Relaxed structures from a DFT study of interstitial F at the Σ5 (210)[001] symmetric tilt grain boundary in L12 Al3Sc

They can include metastable forms and reference structures, such as a clean host or a free molecule. Learned potentials proposed many of the starting structures, and made any amorphous part.

A periodic cell (Al126FSc42), relaxed in r2SCAN with the first 24 atoms held:
169
Lattice="12.2598 0 0 0 9.1379 0 0 0 26.415" pbc="T T T"
Al 2.043 1.541 0.216
Al 6.13 1.541 0.216
Al 10.217 1.541 0.216
Sc 0 8.482 0.871
Sc 4.087 8.482 0.871
Sc 8.173 8.482 0.871
Al 2.043 4.019 1.262
Al 6.13 4.019 1.262
Al 10.217 4.019 1.262
Al 0 2.273 1.929
Al 4.087 2.273 1.929
Al 8.173 2.273 1.929
Al 0 6.841 24.487
Al 4.087 6.841 24.487
Al 8.173 6.841 24.487
Al 2.043 8.588 25.153
Al 6.13 8.588 25.153
Al 10.217 8.588 25.153
Sc 0 3.913 25.544
Sc 4.087 3.913 25.544
Sc 8.173 3.913 25.544
Al 2.043 6.11 26.199
Al 6.13 6.11 26.199
Al 10.217 6.11 26.199
Al 2.046 6.924 2.246
Al 6.133 6.924 2.246
Al 10.217 6.924 2.246
Al 2.043 0.463 2.845
Al 6.131 0.462 2.85
Al 10.214 0.462 2.849
Sc -0.001 5.028 2.962
Sc 4.088 5.029 2.962
Sc 8.173 5.029 2.961
Al -0.001 7.794 3.812
Al 4.088 7.794 3.813
Al 8.172 7.793 3.815
Al 2.041 3.201 3.871
Al 6.13 3.201 3.871
Al 10.212 3.202 3.871
Sc 4.09 1.389 4.722
Sc 8.172 1.385 4.728
Sc 12.254 1.388 4.721
Al 2.043 5.924 4.795
Al 6.132 5.924 4.797
Al 10.214 5.923 4.797
Al 2.043 8.691 5.607
Al 6.131 8.685 5.628
Al 10.213 8.686 5.628
Al 4.086 4.11 5.69
Al 8.172 4.111 5.692
Al 12.258 4.11 5.689
Al 2.042 2.284 6.577
Al 6.134 2.285 6.582
Al 10.209 2.285 6.582
Sc 4.095 6.851 6.577
Sc 8.172 6.853 6.584
Sc 12.25 6.853 6.576
Al 4.1 0.467 7.453
Al 8.173 0.457 7.477
Al 12.246 0.468 7.452
Al 2.043 5.023 7.542
Al 6.136 5.016 7.537
Al 10.209 5.016 7.536
Al 2.042 7.85 8.271
Sc 4.096 3.178 8.437
Sc 8.172 3.18 8.447
Sc 12.25 3.178 8.437
Al 6.136 7.769 8.37
Al 10.208 7.769 8.369
Al 2.043 1.391 9.293
Al 6.138 1.367 9.299
Al 10.207 1.367 9.298
Al 4.104 5.9 9.361
Al 8.172 5.909 9.367
Al 12.241 5.902 9.361
Sc 4.091 8.696 10.157
Sc 8.172 8.667 10.205
Sc 12.252 8.698 10.154
Al 2.042 4.102 10.286
Al 6.139 4.094 10.328
Al 10.202 4.094 10.326
Al 2.042 6.865 10.714
Al 6.119 6.785 10.955
Al 10.224 6.785 10.955
Al 4.09 2.268 11.261
Al 8.171 2.265 11.26
Al 12.251 2.267 11.26
Al 2.042 0.509 11.903
Al 6.125 0.521 11.92
Al 10.22 0.52 11.919
Sc 4.147 5.098 12.294
Sc 12.194 5.093 12.291
Sc 8.172 5.203 12.325
F 2.009 6.421 12.49
Al 2.038 3.012 12.975
Al 6.15 2.996 12.986
Al 10.188 2.994 12.986
Al 6.106 7.589 13.44
Al 10.245 7.588 13.44
Al 2.042 7.847 13.727
Sc 4.098 0.725 14.086
Sc 8.174 0.678 14.067
Sc 12.248 0.725 14.087
Al 6.124 5.106 14.474
Al 10.225 5.106 14.475
Al 2.044 5.053 14.602
Al 8.174 6.869 15.129
Al 0.013 6.874 15.181
Al 4.072 6.873 15.175
Al 6.141 2.237 15.477
Al 10.207 2.239 15.478
Al 2.045 2.272 15.482
Al 6.13 8.691 16.08
Al 10.222 8.691 16.08
Sc 4.104 4.128 16.244
Sc 8.173 4.129 16.205
Sc 12.244 4.128 16.244
Al 2.045 8.76 16.203
Al 4.092 1.364 17.065
Al 8.173 1.356 17.051
Al 12.255 1.365 17.065
Al 6.136 5.957 17.105
Al 10.214 5.957 17.106
Al 2.044 5.953 17.16
Al 6.138 3.224 18.048
Al 10.209 3.225 18.049
Sc 4.097 7.767 17.993
Sc 8.173 7.763 17.964
Sc 12.249 7.767 17.995
Al 2.043 3.223 18.065
Al 2.044 0.47 18.902
Al 6.135 0.466 18.873
Al 10.211 0.467 18.875
Al 8.172 5.039 18.935
Al 4.088 5.039 18.952
Al 12.257 5.039 18.952
Sc 4.093 2.295 19.837
Sc 8.173 2.295 19.831
Sc 12.253 2.295 19.838
Al 2.043 6.861 19.842
Al 6.134 6.864 19.831
Al 10.211 6.863 19.831
Al 4.091 8.69 20.731
Al 8.173 8.69 20.724
Al 12.256 8.691 20.732
Al 2.043 4.126 20.79
Al 6.132 4.124 20.787
Al 10.213 4.125 20.786
Al 2.043 1.366 21.625
Al 6.132 1.363 21.619
Al 10.213 1.364 21.619
Sc 4.09 5.962 21.691
Sc 8.172 5.961 21.685
Sc 12.255 5.962 21.691
Al 2.041 7.776 22.546
Al 6.131 7.776 22.544
Al 10.211 7.775 22.544
Al -0.001 3.231 22.601
Al 4.087 3.231 22.601
Al 8.173 3.23 22.599
Sc 4.088 0.463 23.456
Sc 8.173 0.464 23.455
Sc 12.259 0.463 23.455
Al 2.04 5.032 23.564
Al 6.128 5.033 23.564
Al 10.212 5.033 23.564
Al 2.043 2.361 24.171
Al 6.131 2.361 24.169
Al 10.215 2.361 24.169

A slab (Al126FSc42), relaxed in r2SCAN with the first 24 atoms held:
169
Lattice="12.2598 0 0 0 9.1379 0 0 0 38.92" pbc="T T F"
Al 0.001 6.84 17.536
Al 4.088 6.84 17.536
Al 8.174 6.84 17.536
Al 2.044 8.568 18.208
Al 6.131 8.568 18.208
Al 10.217 8.568 18.208
Sc 0.001 3.914 18.576
Sc 4.088 3.914 18.576
Sc 8.174 3.914 18.576
Al 2.044 6.105 19.265
Al 6.131 6.105 19.265
Al 10.217 6.105 19.265
Al 2.044 1.536 19.653
Al 6.131 1.536 19.653
Al 10.217 1.536 19.653
Sc 0.001 8.483 20.342
Sc 4.088 8.483 20.342
Sc 8.174 8.483 20.342
Al 2.044 3.999 20.71
Al 6.131 3.999 20.71
Al 10.217 3.999 20.71
Al 0.001 2.271 21.382
Al 4.088 2.271 21.382
Al 8.174 2.271 21.382
Al 2.038 7.721 6.491
Al 6.125 7.721 6.491
Al 10.211 7.721 6.491
Sc 4.082 0.465 7.273
Sc 8.169 0.465 7.273
Sc 12.256 0.465 7.273
Al 2.037 5.134 7.479
Al 6.124 5.134 7.479
Al 10.21 5.134 7.479
Al 4.082 6.812 8.111
Al 8.169 6.812 8.111
Al 12.255 6.812 8.111
Al 2.041 2.311 8.267
Al 6.128 2.311 8.267
Al 10.214 2.311 8.267
Al 2.04 8.659 9.119
Al 6.126 8.659 9.119
Al 10.213 8.659 9.119
Sc 4.083 4.131 9.239
Sc 8.169 4.131 9.239
Sc 12.256 4.131 9.239
Al 4.083 1.38 10.037
Al 8.17 1.38 10.037
Al 12.257 1.38 10.037
Al 2.039 5.967 10.127
Al 6.126 5.967 10.127
Al 10.212 5.967 10.127
Al 2.04 3.2 11.014
Al 6.127 3.2 11.014
Al 10.213 3.2 11.014
Sc 4.083 7.79 11.018
Sc 8.17 7.79 11.018
Sc 12.256 7.79 11.018
Al 2.041 0.478 11.906
Al 6.127 0.478 11.906
Al 10.214 0.478 11.906
Al 4.083 5.048 11.952
Al 8.17 5.047 11.952
Al 12.256 5.047 11.952
Sc 4.084 2.3 12.838
Sc 8.171 2.3 12.838
Sc 12.257 2.3 12.838
Al 2.041 6.867 12.859
Al 6.128 6.867 12.859
Al 10.214 6.867 12.859
Al 2.041 4.13 13.799
Al 6.128 4.13 13.799
Al 10.214 4.13 13.799
Al 4.083 8.696 13.765
Al 8.17 8.696 13.765
Al 12.257 8.696 13.765
Al 2.04 1.37 14.645
Al 6.127 1.371 14.645
Al 10.214 1.37 14.645
Sc 4.084 5.965 14.72
Sc 8.171 5.965 14.72
Sc 12.258 5.965 14.721
Al -0.001 3.232 15.619
Al 4.086 3.233 15.619
Al 8.172 3.233 15.619
Al 2.041 7.781 15.586
Al 6.127 7.782 15.586
Al 10.214 7.781 15.586
Sc 0 0.467 16.507
Sc 4.086 0.468 16.507
Sc 8.173 0.467 16.506
Al 2.042 5.038 16.597
Al 6.129 5.037 16.596
Al 10.215 5.037 16.596
Al 2.043 2.371 17.192
Al 6.13 2.37 17.192
Al 10.216 2.37 17.192
Al 2.044 6.941 21.726
Al 6.129 6.94 21.726
Al 10.218 6.94 21.725
Al 2.043 0.47 22.323
Al 6.128 0.47 22.322
Al 10.217 0.468 22.322
Sc 0.001 5.037 22.41
Sc 4.086 5.039 22.41
Sc 8.173 5.037 22.41
Al 2.042 3.215 23.334
Al 6.124 3.213 23.332
Al 10.216 3.212 23.329
Al 0.001 7.803 23.297
Al 4.085 7.804 23.299
Al 8.173 7.803 23.297
Sc 0.002 1.397 24.202
Sc 4.082 1.397 24.206
Sc 8.17 1.396 24.194
Al 2.042 5.94 24.273
Al 6.127 5.94 24.271
Al 10.217 5.94 24.269
Al 8.17 4.126 25.145
Al 2.041 8.698 25.12
Al 6.128 8.699 25.118
Al 10.216 8.696 25.114
Al 4.085 4.13 25.155
Al 12.258 4.13 25.151
Al 2.044 2.303 26.069
Al 6.125 2.297 26.06
Al 10.215 2.294 26.054
Sc 0.001 6.871 26.079
Sc 4.082 6.877 26.078
Sc 8.174 6.866 26.075
Al 4.085 0.482 26.981
Al 8.17 0.474 26.959
Al 12.255 0.474 26.966
Al 2.044 5.048 27.004
Al 6.128 5.045 27.004
Al 10.221 5.041 27.005
Sc 4.083 3.223 27.923
Sc 8.174 3.216 27.881
Sc 12.258 3.218 27.891
Al 2.042 7.761 27.916
Al 6.131 7.771 27.895
Al 10.215 7.757 27.898
Al 2.029 1.402 28.841
Al 6.138 1.388 28.788
Al 10.207 1.386 28.784
Al 8.188 5.939 28.868
Al 12.252 5.935 28.889
Al 4.096 5.956 28.858
Sc 4.093 8.695 29.697
Sc 8.178 8.68 29.67
Sc 12.244 8.676 29.665
Al 2.037 4.141 29.776
Al 6.159 4.075 29.782
Al 10.212 4.077 29.791
Al 6.152 6.867 30.622
Al 12.201 2.2 30.739
Al 2.044 6.861 30.657
Al 10.229 6.862 30.666
Al 4.151 2.22 30.812
Al 8.176 2.231 30.768
Al 10.204 0.529 31.445
Al 2.005 0.464 31.481
Al 6.158 0.545 31.452
Sc 4.154 5.047 31.579
Sc 8.188 5.027 31.632
Sc 0.012 4.971 31.71
Al 2.011 2.984 32.247
Al 6.164 3.146 32.429
Al 10.159 3.099 32.414
F 1.3 4.211 33.321

A slab (Al126FSc42), relaxed in r2SCAN with the first 24 atoms held:
169
Lattice="12.2598 0 0 0 9.1379 0 0 0 38.92" pbc="T T F"
Al 0.001 6.84 17.536
Al 4.088 6.84 17.536
Al 8.174 6.84 17.536
Al 2.044 8.568 18.208
Al 6.131 8.568 18.208
Al 10.217 8.568 18.208
Sc 0.001 3.914 18.576
Sc 4.088 3.914 18.576
Sc 8.174 3.914 18.576
Al 2.044 6.105 19.265
Al 6.131 6.105 19.265
Al 10.217 6.105 19.265
Al 2.044 1.536 19.653
Al 6.131 1.536 19.653
Al 10.217 1.536 19.653
Sc 0.001 8.483 20.342
Sc 4.088 8.483 20.342
Sc 8.174 8.483 20.342
Al 2.044 3.999 20.71
Al 6.131 3.999 20.71
Al 10.217 3.999 20.71
Al 0.001 2.271 21.382
Al 4.088 2.271 21.382
Al 8.174 2.271 21.382
Al 2.039 7.553 6.481
Al 6.081 7.719 6.48
Al 10.256 7.719 6.478
F 2.048 1.714 6.643
Sc 0.132 0.454 7.213
Sc 3.948 0.453 7.213
Sc 8.169 0.452 7.255
Al 2.036 5.116 7.528
Al 6.103 5.129 7.475
Al 10.233 5.129 7.473
Al 8.17 6.804 8.064
Al 6.1 2.302 8.233
Al 10.244 2.301 8.233
Al -0.001 6.806 8.151
Al 4.079 6.806 8.152
Al 2.041 2.401 8.35
Al 2.04 8.629 9.15
Al 6.099 8.67 9.09
Al 10.241 8.67 9.089
Sc 8.17 4.127 9.215
Sc 4.085 4.139 9.281
Sc 12.254 4.138 9.278
Al 0.017 1.369 10.001
Al 4.064 1.37 10.002
Al 8.17 1.374 10.008
Al 2.04 5.967 10.149
Al 6.131 5.97 10.121
Al 10.209 5.971 10.12
Al 6.134 3.189 11.003
Al 10.208 3.189 11.004
Sc 4.089 7.786 11.037
Sc 8.17 7.793 10.996
Sc 12.252 7.787 11.036
Al 2.041 3.233 11.07
Al 2.041 0.471 11.908
Al 6.132 0.474 11.895
Al 10.21 0.473 11.895
Al 8.171 5.045 11.941
Al 4.095 5.049 11.971
Al 12.245 5.049 11.971
Sc 4.091 2.294 12.833
Sc 8.171 2.295 12.826
Sc 12.251 2.294 12.833
Al 2.041 6.862 12.87
Al 6.136 6.868 12.857
Al 10.206 6.868 12.856
Al 2.041 4.128 13.806
Al 6.131 4.127 13.795
Al 10.211 4.126 13.795
Al 4.088 8.696 13.768
Al 8.171 8.695 13.758
Al 12.254 8.697 13.768
Al 2.04 1.369 14.646
Al 6.132 1.369 14.641
Al 10.21 1.37 14.642
Sc 4.088 5.965 14.724
Sc 8.171 5.963 14.719
Sc 12.254 5.965 14.724
Al 0 3.231 15.618
Al 4.085 3.231 15.618
Al 8.173 3.231 15.616
Al 2.041 7.782 15.588
Al 6.131 7.782 15.586
Al 10.211 7.782 15.585
Sc 4.089 0.468 16.505
Sc 8.173 0.468 16.507
Sc 12.258 0.467 16.505
Al 2.042 5.036 16.599
Al 6.131 5.037 16.596
Al 10.214 5.037 16.596
Al 2.043 2.368 17.193
Al 6.13 2.37 17.191
Al 10.216 2.37 17.191
Al 2.043 6.939 21.726
Al 6.13 6.939 21.726
Al 10.217 6.939 21.726
Al 2.042 0.468 22.322
Al 6.129 0.468 22.322
Al 10.215 0.468 22.322
Sc 0 5.036 22.412
Sc 4.087 5.036 22.412
Sc 8.173 5.037 22.412
Al 2.041 3.212 23.332
Al 6.128 3.212 23.332
Al 10.214 3.212 23.332
Al -0.001 7.801 23.299
Al 4.086 7.801 23.299
Al 8.172 7.802 23.299
Sc 4.084 1.396 24.197
Sc 8.171 1.396 24.198
Sc 12.258 1.396 24.197
Al 2.04 5.939 24.274
Al 6.127 5.939 24.274
Al 10.214 5.939 24.274
Al 2.041 8.698 25.119
Al 6.128 8.698 25.119
Al 10.215 8.698 25.119
Al 4.084 4.127 25.153
Al 8.17 4.127 25.153
Al 12.257 4.127 25.153
Al 2.041 2.298 26.059
Al 6.128 2.298 26.059
Al 10.214 2.298 26.059
Sc 4.084 6.869 26.08
Sc 8.171 6.869 26.08
Sc 12.257 6.869 26.08
Al 4.083 0.478 26.966
Al 8.17 0.478 26.966
Al 12.257 0.478 26.966
Al 2.041 5.046 27.012
Al 6.127 5.047 27.012
Al 10.214 5.047 27.012
Sc 4.083 3.221 27.9
Sc 8.17 3.221 27.9
Sc 12.256 3.221 27.901
Al 2.04 7.769 27.904
Al 6.127 7.769 27.904
Al 10.214 7.769 27.904
Al 2.039 1.398 28.791
Al 6.126 1.398 28.791
Al 10.213 1.398 28.791
Al 4.083 5.948 28.881
Al 8.17 5.948 28.881
Al 12.257 5.948 28.881
Sc 4.083 8.7 29.68
Sc 8.169 8.7 29.68
Sc 12.256 8.7 29.68
Al 2.04 4.09 29.799
Al 6.126 4.09 29.799
Al 10.213 4.09 29.799
Al 2.041 6.88 30.651
Al 6.128 6.88 30.651
Al 10.214 6.88 30.651
Al 4.082 2.243 30.807
Al 8.169 2.243 30.807
Al 12.256 2.243 30.807
Al 2.037 0.565 31.439
Al 6.124 0.565 31.439
Al 10.211 0.565 31.439
Sc 4.083 5.034 31.645
Sc 8.169 5.034 31.645
Sc 12.256 5.034 31.645
Al 2.038 3.152 32.427
Al 6.124 3.152 32.427
Al 10.211 3.152 32.427

A slab (Al126FSc42), relaxed in r2SCAN with the first 24 atoms held:
169
Lattice="12.2598 0 0 0 9.1379 0 0 0 38.92" pbc="T T F"
Al 0.001 6.84 17.536
Al 4.088 6.84 17.536
Al 8.174 6.84 17.536
Al 2.044 8.568 18.208
Al 6.131 8.568 18.208
Al 10.217 8.568 18.208
Sc 0.001 3.914 18.576
Sc 4.088 3.914 18.576
Sc 8.174 3.914 18.576
Al 2.044 6.105 19.265
Al 6.131 6.105 19.265
Al 10.217 6.105 19.265
Al 2.044 1.536 19.653
Al 6.131 1.536 19.653
Al 10.217 1.536 19.653
Sc 0.001 8.483 20.342
Sc 4.088 8.483 20.342
Sc 8.174 8.483 20.342
Al 2.044 3.999 20.71
Al 6.131 3.999 20.71
Al 10.217 3.999 20.71
Al 0.001 2.271 21.382
Al 4.088 2.271 21.382
Al 8.174 2.271 21.382
Al 2.038 7.721 6.492
Al 6.125 7.721 6.492
Al 10.211 7.721 6.492
Sc 4.082 0.465 7.273
Sc 8.169 0.465 7.273
Sc 12.256 0.465 7.273
Al 2.037 5.134 7.479
Al 6.124 5.134 7.479
Al 10.211 5.135 7.479
Al 4.082 6.812 8.112
Al 8.169 6.812 8.112
Al 12.256 6.812 8.111
Al 2.041 2.311 8.267
Al 6.128 2.311 8.267
Al 10.214 2.311 8.267
Al 2.04 8.659 9.119
Al 6.126 8.659 9.119
Al 10.213 8.659 9.119
Sc 4.083 4.131 9.239
Sc 8.169 4.131 9.239
Sc 12.256 4.131 9.239
Al 4.083 1.38 10.037
Al 8.17 1.38 10.037
Al 12.257 1.38 10.037
Al 2.039 5.967 10.127
Al 6.126 5.967 10.127
Al 10.213 5.967 10.127
Al 2.04 3.2 11.014
Al 6.127 3.2 11.014
Al 10.214 3.2 11.014
Sc 4.083 7.79 11.018
Sc 8.17 7.79 11.018
Sc 12.256 7.79 11.018
Al 2.041 0.478 11.906
Al 6.127 0.478 11.906
Al 10.214 0.478 11.906
Al 4.083 5.048 11.952
Al 8.17 5.048 11.952
Al 12.256 5.048 11.952
Sc 4.084 2.3 12.838
Sc 8.171 2.301 12.838
Sc 12.257 2.3 12.838
Al 2.041 6.867 12.859
Al 6.128 6.867 12.859
Al 10.214 6.868 12.859
Al 2.041 4.13 13.799
Al 6.128 4.13 13.799
Al 10.214 4.13 13.799
Al 4.084 8.697 13.765
Al 8.17 8.697 13.765
Al 12.257 8.697 13.765
Al 2.04 1.371 14.645
Al 6.127 1.371 14.645
Al 10.213 1.371 14.645
Sc 4.085 5.966 14.721
Sc 8.171 5.966 14.721
Sc 12.258 5.966 14.721
Al -0.001 3.233 15.619
Al 4.086 3.233 15.619
Al 8.172 3.233 15.619
Al 2.041 7.782 15.586
Al 6.127 7.782 15.586
Al 10.214 7.782 15.586
Sc 0 0.468 16.506
Sc 4.086 0.468 16.506
Sc 8.173 0.468 16.507
Al 2.042 5.038 16.596
Al 6.129 5.038 16.596
Al 10.215 5.038 16.596
Al 2.044 2.37 17.192
Al 6.13 2.37 17.192
Al 10.217 2.37 17.192
Al 2.043 6.939 21.726
Al 6.131 6.938 21.726
Al 10.216 6.937 21.726
Al 2.042 0.468 22.32
Al 6.13 0.467 22.323
Al 10.215 0.467 22.323
Sc 0 5.036 22.414
Sc 4.086 5.036 22.414
Sc 8.173 5.036 22.412
Al 2.041 3.211 23.331
Al 6.129 3.213 23.334
Al 10.212 3.213 23.334
Al 4.087 7.802 23.299
Al 8.172 7.8 23.301
Al 12.258 7.802 23.299
Sc 4.087 1.396 24.192
Sc 8.171 1.395 24.201
Sc 12.255 1.396 24.192
Al 2.04 5.943 24.275
Al 6.128 5.938 24.276
Al 10.213 5.938 24.276
Al 2.041 8.703 25.119
Al 6.128 8.697 25.122
Al 10.214 8.697 25.121
Al 0 4.127 25.156
Al 4.081 4.126 25.156
Al 8.171 4.125 25.155
Al 2.041 2.292 26.057
Al 6.128 2.296 26.063
Al 10.214 2.295 26.063
Sc 4.083 6.873 26.08
Sc 8.171 6.865 26.084
Sc 12.258 6.873 26.08
Al 4.09 0.477 26.961
Al 8.17 0.475 26.972
Al 12.25 0.477 26.961
Al 2.041 5.049 27.019
Al 6.127 5.043 27.015
Al 10.216 5.044 27.016
Sc 0 3.217 27.899
Sc 4.08 3.217 27.898
Sc 8.17 3.216 27.91
Al 2.041 7.773 27.911
Al 6.128 7.764 27.909
Al 10.214 7.763 27.91
Al 2.04 1.396 28.773
Al 6.126 1.396 28.803
Al 10.213 1.396 28.803
Al 4.087 5.946 28.878
Al 8.17 5.943 28.889
Al 12.253 5.945 28.879
Sc 0.001 8.692 29.681
Sc 4.08 8.693 29.68
Sc 8.17 8.693 29.688
Al 2.041 4.088 29.779
Al 6.124 4.077 29.81
Al 10.217 4.077 29.81
Al 2.042 6.86 30.649
Al 4.083 2.245 30.748
Al 6.124 6.869 30.656
Al 10.22 6.869 30.657
Al 0 2.245 30.751
Al 8.171 2.23 30.828
Al 2.04 0.49 31.489
Al 6.114 0.559 31.457
Al 10.225 0.559 31.458
Sc 0.018 5.005 31.647
Sc 4.064 5.008 31.646
Sc 8.171 5.022 31.654
Al 6.104 3.125 32.436
Al 10.236 3.123 32.437
Al 2.04 3.131 32.509
F 2.044 1.309 33.126

A slab (Al126FSc42), relaxed in r2SCAN with the first 24 atoms held:
169
Lattice="12.2598 0 0 0 9.1379 0 0 0 38.92" pbc="T T F"
Al 0.001 6.84 17.536
Al 4.088 6.84 17.536
Al 8.174 6.84 17.536
Al 2.044 8.568 18.208
Al 6.131 8.568 18.208
Al 10.217 8.568 18.208
Sc 0.001 3.914 18.576
Sc 4.088 3.914 18.576
Sc 8.174 3.914 18.576
Al 2.044 6.105 19.265
Al 6.131 6.105 19.265
Al 10.217 6.105 19.265
Al 2.044 1.536 19.653
Al 6.131 1.536 19.653
Al 10.217 1.536 19.653
Sc 0.001 8.483 20.342
Sc 4.088 8.483 20.342
Sc 8.174 8.483 20.342
Al 2.044 3.999 20.71
Al 6.131 3.999 20.71
Al 10.217 3.999 20.71
Al 0.001 2.271 21.382
Al 4.088 2.271 21.382
Al 8.174 2.271 21.382
Al 2.038 7.721 6.491
Al 6.125 7.721 6.491
Al 10.211 7.721 6.491
Sc 4.083 0.464 7.272
Sc 8.169 0.465 7.272
Sc 12.256 0.465 7.272
Al 2.037 5.133 7.479
Al 6.124 5.133 7.479
Al 10.211 5.134 7.479
Al 4.082 6.812 8.111
Al 8.169 6.811 8.111
Al 12.256 6.812 8.111
Al 2.041 2.31 8.267
Al 6.128 2.311 8.267
Al 10.214 2.31 8.267
Al 2.04 8.659 9.119
Al 6.127 8.659 9.119
Al 10.213 8.659 9.119
Sc 4.083 4.131 9.238
Sc 8.17 4.131 9.238
Sc 12.256 4.131 9.238
Al 4.084 1.379 10.036
Al 8.17 1.379 10.037
Al 12.257 1.379 10.037
Al 2.039 5.966 10.126
Al 6.126 5.966 10.126
Al 10.213 5.966 10.127
Al 2.041 3.199 11.014
Al 6.127 3.199 11.014
Al 10.214 3.199 11.014
Sc 4.083 7.789 11.017
Sc 8.17 7.789 11.017
Sc 12.256 7.79 11.017
Al 2.041 0.477 11.905
Al 6.127 0.477 11.905
Al 10.214 0.477 11.905
Al 4.083 5.047 11.951
Al 8.17 5.047 11.951
Al 12.257 5.047 11.952
Sc 4.084 2.3 12.838
Sc 8.171 2.3 12.838
Sc 12.257 2.3 12.838
Al 2.041 6.867 12.858
Al 6.128 6.867 12.858
Al 10.214 6.867 12.858
Al 2.042 4.129 13.799
Al 6.128 4.129 13.798
Al 10.214 4.129 13.799
Al 4.084 8.696 13.764
Al 8.17 8.696 13.765
Al 12.257 8.696 13.765
Al 2.04 1.37 14.644
Al 6.127 1.37 14.644
Al 10.213 1.37 14.644
Sc 4.085 5.965 14.72
Sc 8.171 5.965 14.72
Sc 12.258 5.965 14.72
Al -0.001 3.232 15.619
Al 4.086 3.232 15.618
Al 8.172 3.232 15.618
Al 2.041 7.781 15.586
Al 6.127 7.781 15.586
Al 10.214 7.781 15.586
Sc 0 0.468 16.507
Sc 4.087 0.466 16.505
Sc 8.173 0.467 16.506
Al 2.042 5.037 16.596
Al 6.129 5.037 16.596
Al 10.215 5.038 16.596
Al 2.045 2.37 17.192
Al 6.13 2.369 17.192
Al 10.216 2.37 17.192
Al 2.038 6.938 21.725
Al 6.132 6.939 21.724
Al 10.22 6.938 21.726
Al 2.04 0.469 22.322
Al 6.131 0.469 22.32
Al 10.218 0.468 22.324
Sc 4.083 5.037 22.412
Sc 8.178 5.036 22.412
Sc 12.258 5.036 22.42
Al 2.033 3.211 23.337
Al 6.13 3.209 23.325
Al 10.219 3.212 23.34
Al 4.083 7.805 23.29
Al 8.177 7.801 23.296
Al 12.257 7.803 23.304
Sc 4.077 1.398 24.186
Sc 8.18 1.395 24.2
Sc 12.256 1.395 24.211
Al 2.034 5.939 24.273
Al 6.13 5.941 24.263
Al 10.22 5.937 24.279
Al 4.08 4.129 25.141
Al 8.173 4.126 25.147
Al 2.038 8.701 25.127
Al 6.128 8.697 25.108
Al 10.221 8.7 25.131
Al 12.257 4.125 25.181
Al 6.129 2.293 26.044
Al 2.023 2.294 26.076
Al 10.227 2.298 26.079
Sc 4.075 6.872 26.059
Sc 8.179 6.868 26.071
Sc 12.258 6.879 26.082
Al 4.074 0.475 26.937
Al 8.183 0.471 26.959
Al 12.255 0.483 27.008
Al 2.026 5.046 27.016
Al 6.129 5.045 26.982
Al 10.226 5.045 27.021
Sc 4.081 3.225 27.852
Sc 8.18 3.22 27.881
Al 2.031 7.777 27.921
Al 6.124 7.771 27.875
Al 10.225 7.774 27.923
Sc 12.245 3.222 27.998
Al 2.052 1.397 28.831
Al 6.124 1.388 28.761
Al 10.201 1.369 28.814
Al 4.081 5.963 28.835
Al 8.175 5.942 28.858
Al 12.243 5.979 28.883
Al 6.127 4.092 29.71
Al 2.075 4.15 29.746
Sc 4.091 8.691 29.654
Sc 8.155 8.669 29.664
Sc 0.019 8.713 29.775
Al 10.167 4.029 29.87
Al 4.093 2.303 30.523
Al 6.115 6.863 30.623
Al 8.07 2.219 30.682
Al 2.061 6.825 30.703
Al 10.181 6.883 30.672
Al 12.24 2.174 30.909
Al 6.138 0.463 31.467
Al 10.134 0.592 31.492
Al 2.112 0.415 31.561
Sc 4.152 4.982 31.56
Sc 8.092 5.028 31.62
Sc 12.199 5.008 31.597
Al 6.114 3.067 32.431
F 0.496 3.175 32.382
Al 9.82 3.048 32.534
Al 4.122 1.338 32.958
